Relaxed point defects in OLaHBaF2 (P4/nmm)

Each is one defect in a periodic cell, named by the atoms that it adds and removes. Nearby atoms may have rearranged, and its site needn't be the most stable one. Unless it was free, the lattice is the bulk crystal's, which may come from another functional.

K in place of one Ba atom (Ba19F40H20KLa20O20, charge -1), relaxed in r2SCAN+rVV10:
120
Lattice="4.1742 -8.3484 0 8.3484 4.1742 0 0 -4.1742 24.292" pbc="T T T"
O 5.22 -5.213 0.019
O 3.137 -3.13 0.02
O 7.301 -3.131 0.023
O 5.218 -1.05 0.02
La 5.221 -7.31 1.165
La 5.218 -3.132 1.193
La 9.398 -3.127 1.165
La 5.216 1.047 1.163
La 9.391 1.038 1.166
H 5.22 -5.225 2.842
H 9.393 -5.221 2.828
H 3.127 -3.133 2.841
H 7.311 -3.133 2.841
H 11.48 -3.135 2.826
H 1.044 -1.044 2.827
H 5.218 -1.038 2.841
H 9.392 -1.046 2.829
H 3.132 1.043 2.828
H 7.305 1.043 2.827
Ba 3.129 -5.221 4.445
Ba 7.306 -5.219 4.447
Ba 11.482 -5.22 4.443
Ba 3.129 -1.046 4.445
Ba 7.308 -1.043 4.446
F 7.303 -7.306 6.083
F 5.218 -5.217 6.085
F 9.394 -5.22 6.081
F 3.13 -3.135 6.081
F 7.306 -3.131 6.084
F 11.479 -3.135 6.082
F 1.045 -1.045 6.083
F 5.218 -1.042 6.082
F 9.392 -1.046 6.085
F 7.306 1.044 6.084
Ba 5.217 -7.306 7.697
Ba 1.044 -3.132 7.697
Ba 5.217 -3.13 7.696
Ba 9.392 -3.132 7.698
Ba 5.218 1.043 7.698
F 5.216 -9.394 9.305
F 3.131 -7.305 9.307
F 7.304 -7.301 9.305
F 5.213 -5.217 9.304
F 9.394 -5.218 9.307
F 3.131 -3.127 9.307
F 7.303 -3.133 9.307
F 5.219 -1.043 9.307
F 9.391 -1.044 9.306
F 7.305 1.042 9.307
La 3.13 -5.218 10.941
La 7.305 -5.218 10.94
La 11.479 -5.218 10.941
La 3.131 -1.043 10.941
La 7.304 -1.044 10.943
O 5.218 -9.392 12.139
O 3.13 -7.305 12.139
O 7.305 -7.305 12.138
O 5.218 -5.218 12.139
O 9.391 -5.218 12.141
O 3.131 -3.131 12.14
O 7.304 -3.131 12.142
O 5.218 -1.043 12.143
O 9.391 -1.044 12.143
O 7.304 1.044 12.142
La 5.218 -7.305 13.372
La 9.391 -7.304 13.372
La 1.044 -3.13 13.371
La 5.218 -3.132 13.372
La 9.392 -3.131 13.372
F 5.215 -9.392 14.953
F 3.13 -7.3 14.954
F 7.305 -7.309 14.953
F 5.223 -5.216 14.953
F 9.394 -5.221 14.957
F 3.13 -3.132 14.958
F 7.309 -3.128 14.966
F 5.223 -1.046 14.966
F 9.388 -1.042 14.965
F 7.307 1.042 14.966
Ba 7.295 -9.391 16.621
Ba 3.143 -5.218 16.621
Ba 7.306 -5.229 16.621
Ba 11.482 -5.206 16.622
Ba 7.306 -1.042 16.617
F 5.212 -9.431 18.142
F 3.091 -7.296 18.141
F 7.346 -7.313 18.14
F 5.229 -5.173 18.138
F 11.438 -7.309 18.213
F 1.039 -5.175 18.212
F 9.394 -5.215 18.223
F 3.132 -3.13 18.224
F 7.35 -3.125 18.21
F 5.225 -1.083 18.21
K 5.221 -7.305 19.799
Ba 9.318 -7.324 19.829
Ba 5.24 -3.203 19.828
Ba 1.026 -3.056 19.829
Ba 9.468 -3.11 19.829
H 5.213 -9.426 21.548
H 3.098 -7.299 21.547
H 7.34 -7.312 21.548
H 11.444 -7.309 21.472
H 1.039 -5.181 21.473
H 5.226 -5.184 21.546
H 9.394 -5.216 21.468
H 3.132 -3.131 21.467
H 7.345 -3.127 21.472
H 5.225 -1.079 21.471
La 3.148 -9.374 23.068
La 7.289 -9.379 23.067
La 3.15 -5.229 23.066
La 7.291 -5.236 23.068
La 7.303 -1.044 23.071
O 9.394 -9.386 24.284
O 11.487 -7.307 24.284
O 1.044 -5.225 24.282
O 9.394 -5.218 24.281
O 3.131 -3.13 24.288
O 7.301 -3.13 24.286

K in place of one Ba atom (Ba19F40H20KLa20O20, charge +1), relaxed in r2SCAN+rVV10:
120
Lattice="4.1742 -8.3484 0 8.3484 4.1742 0 0 -4.1742 24.292" pbc="T T T"
O 5.16 -5.213 0.025
O 3.091 -3.116 0.004
O 1 -1.029 0.009
O 3.061 1.038 0.048
O 7.274 1.076 0.007
La 5.146 -7.291 1.246
La 5.19 -3.095 1.165
La 9.336 -3.106 1.153
La 5.185 1.056 1.216
La 9.362 1.051 1.227
H 7.264 -3.115 2.736
H 5.178 -5.19 2.79
H 9.345 -5.192 2.775
H 3.1 -3.111 2.786
H 11.414 -3.119 2.782
H 1 -1.031 2.805
H 5.182 -1.039 2.77
H 9.348 -1.037 2.778
H 3.088 1.061 2.806
H 7.256 1.054 2.797
Ba 3.092 -5.202 4.451
Ba 7.266 -5.198 4.451
Ba 11.433 -5.203 4.459
Ba 3.098 -1.031 4.457
Ba 7.265 -1.037 4.452
F 7.273 -7.287 6.042
F 5.181 -5.199 6.045
F 9.352 -5.201 6.049
F 3.1 -3.119 6.048
F 7.271 -3.117 6.045
F 11.45 -3.115 6.044
F 1.007 -1.03 6.043
F 5.184 -1.032 6.047
F 9.353 -1.031 6.042
F 7.271 1.052 6.043
Ba 5.19 -7.288 7.668
Ba 1.015 -3.117 7.668
Ba 5.188 -3.117 7.674
Ba 9.363 -3.114 7.671
Ba 5.186 1.058 7.67
F 5.196 -9.378 9.278
F 3.104 -7.29 9.276
F 7.278 -7.287 9.286
F 5.192 -5.203 9.296
F 9.369 -5.202 9.283
F 3.104 -3.109 9.285
F 7.279 -3.116 9.283
F 5.193 -1.029 9.284
F 9.376 -1.028 9.285
F 7.278 1.056 9.279
La 3.116 -5.198 10.898
La 7.285 -5.203 10.899
La 11.46 -5.198 10.883
La 3.115 -1.026 10.892
La 7.291 -1.026 10.889
O 5.199 -9.37 12.11
O 3.12 -7.289 12.103
O 7.291 -7.29 12.12
O 5.203 -5.198 12.148
O 9.374 -5.203 12.115
O 3.119 -3.11 12.12
O 7.288 -3.112 12.112
O 5.206 -1.028 12.118
O 9.379 -1.023 12.115
O 7.291 1.063 12.113
La 5.208 -7.296 13.318
La 9.389 -7.296 13.316
La 1.023 -3.1 13.311
La 5.203 -3.101 13.321
La 9.38 -3.116 13.296
F 5.254 -9.359 14.947
F 3.118 -7.279 14.927
F 7.324 -7.306 14.969
F 9.42 -5.201 14.959
F 3.103 -3.091 14.963
F 7.31 -3.116 14.955
F 5.209 -1.036 14.968
F 9.347 -1.03 14.951
F 7.303 1.062 14.979
F 5.213 -5.195 15.058
Ba 3.026 -5.197 16.465
Ba 7.39 -5.211 16.48
Ba 11.549 -5.165 16.549
Ba 7.315 -9.375 16.598
Ba 7.273 -1.043 16.562
F 5.263 -9.482 18.143
F 3.194 -7.161 18.119
F 9.444 -5.115 18.131
F 11.506 -7.281 18.174
F 7.235 -7.178 18.19
F 3.32 -3.28 18.224
F 7.192 -3.234 18.198
F 5.222 -1.037 18.244
F 9.354 -1.016 18.178
Ba 9.438 -7.211 19.648
K 5.114 -7.445 19.758
Ba 1.096 -3.097 19.804
Ba 9.44 -3.071 19.781
Ba 5.263 -3.057 19.946
F 5.796 -5.318 21.109
H 7.03 -7.068 21.294
H 9.104 -9.207 21.395
H 11.454 -7.283 21.397
H 9.28 -5.239 21.416
H 5.316 -9.401 21.507
H 7.576 -7.554 21.466
H 3.092 -7.259 21.503
H 1.034 -5.167 21.483
H 3.186 -3.231 21.514
H 7.353 -2.933 21.491
La 3.105 -9.363 23.086
La 3.04 -5.23 23.122
La 7.281 -5.097 23.096
La 7.292 -0.997 23.109
La 7.23 -9.487 23.173
O 7.263 -7.284 24.16
O 5.172 -5.173 24.223
O 9.354 -9.402 24.268
O 11.434 -7.277 24.274
O 9.361 -5.177 24.265

K in place of one Ba atom (Ba19F40H20KLa20O20, atomic moments summing to 0.3 μB), loosely relaxed in r2SCAN+rVV10:
120
Lattice="4.1742 -8.3484 0 8.3484 4.1742 0 0 -4.1742 24.292" pbc="T T T"
O 5.204 -5.206 0.01
O 5.202 -0.998 0.019
La 9.354 -3.095 1.139
La 5.209 -7.287 1.183
La 5.219 -3.106 1.168
La 5.2 1.089 1.201
La 9.388 1.073 1.166
H 5.203 -5.186 2.821
H 9.375 -5.179 2.805
H 3.113 -3.099 2.806
H 7.297 -3.1 2.786
H 11.458 -3.103 2.793
H 1.026 -1.016 2.809
H 5.203 -1.016 2.819
H 9.377 -1.016 2.795
H 3.116 1.075 2.81
H 7.294 1.073 2.797
Ba 3.113 -5.193 4.423
Ba 7.292 -5.186 4.425
Ba 11.459 -5.186 4.425
Ba 3.115 -1.011 4.427
Ba 7.291 -1.017 4.424
F 7.285 -7.274 6.048
F 5.201 -5.187 6.05
F 3.112 -3.103 6.047
F 7.287 -3.101 6.048
F 11.463 -3.103 6.049
F 5.203 -1.017 6.05
F 7.288 1.071 6.046
F 9.375 -5.19 6.05
F 1.026 -1.013 6.052
F 9.375 -1.019 6.051
Ba 5.2 -7.274 7.659
Ba 1.027 -3.104 7.658
Ba 5.201 -3.103 7.659
Ba 9.374 -3.105 7.659
Ba 5.198 1.071 7.656
F 5.197 -9.364 9.281
F 3.113 -7.277 9.28
F 7.288 -7.275 9.284
F 5.196 -5.189 9.297
F 9.374 -5.19 9.284
F 3.115 -3.097 9.286
F 7.287 -3.106 9.282
F 5.2 -1.015 9.282
F 9.38 -1.018 9.287
F 7.285 1.067 9.279
La 3.119 -5.189 10.906
La 7.283 -5.196 10.904
La 11.458 -5.192 10.891
La 3.116 -1.017 10.892
La 7.291 -1.019 10.893
O 5.199 -9.365 12.116
O 3.116 -7.282 12.11
O 7.287 -7.284 12.123
O 9.371 -5.196 12.12
O 3.115 -3.1 12.126
O 7.285 -3.104 12.118
O 5.203 -1.02 12.122
O 9.378 -1.017 12.123
O 7.287 1.068 12.119
O 5.201 -5.192 12.156
La 5.204 -7.295 13.337
La 9.383 -7.289 13.339
La 1.018 -3.091 13.337
La 5.198 -3.089 13.344
La 9.376 -3.109 13.32
F 3.106 -7.279 14.936
F 5.225 -9.352 14.956
F 7.308 -7.293 14.964
F 9.402 -5.195 14.958
F 3.094 -3.079 14.969
F 7.303 -3.096 14.955
F 5.194 -1.026 14.969
F 9.344 -1.023 14.956
F 7.293 1.068 14.979
F 5.201 -5.188 15.053
Ba 3.019 -5.193 16.495
Ba 7.376 -5.194 16.506
Ba 7.289 -9.345 16.647
Ba 11.512 -5.167 16.599
Ba 7.262 -1.026 16.6
F 5.215 -9.425 18.139
F 3.198 -7.153 18.131
F 11.458 -7.275 18.191
F 7.175 -7.128 18.166
F 9.405 -5.14 18.152
F 3.297 -3.258 18.186
F 7.131 -3.235 18.206
F 5.216 -1.018 18.195
F 9.347 -1.002 18.178
Ba 9.368 -7.259 19.763
Ba 9.426 -3.081 19.799
Ba 1.074 -3.022 19.835
K 5.111 -7.373 19.865
Ba 5.184 -2.988 19.991
H 7.27 -8.431 20.804
H 7.265 -7.662 21.244
H 11.443 -7.255 21.404
H 1.038 -5.166 21.439
F 5.266 -5.174 21.414
H 9.276 -5.213 21.418
H 9.431 -9.284 21.491
H 3.027 -7.288 21.506
H 3.106 -3.145 21.518
H 7.352 -3.04 21.454
H 5.178 -9.4 21.566
La 3.128 -9.354 23.064
La 7.268 -9.427 23.067
La 3.142 -5.218 23.054
La 7.264 -5.13 23.072
La 7.306 -0.992 23.086
O 7.277 -7.261 24.191
O 9.376 -9.368 24.281
O 3.133 -7.284 24.286
O 11.464 -7.272 24.276
O 1.055 -5.194 24.265
O 9.358 -5.173 24.253
O 3.122 -3.114 24.285
O 7.284 -3.091 24.276
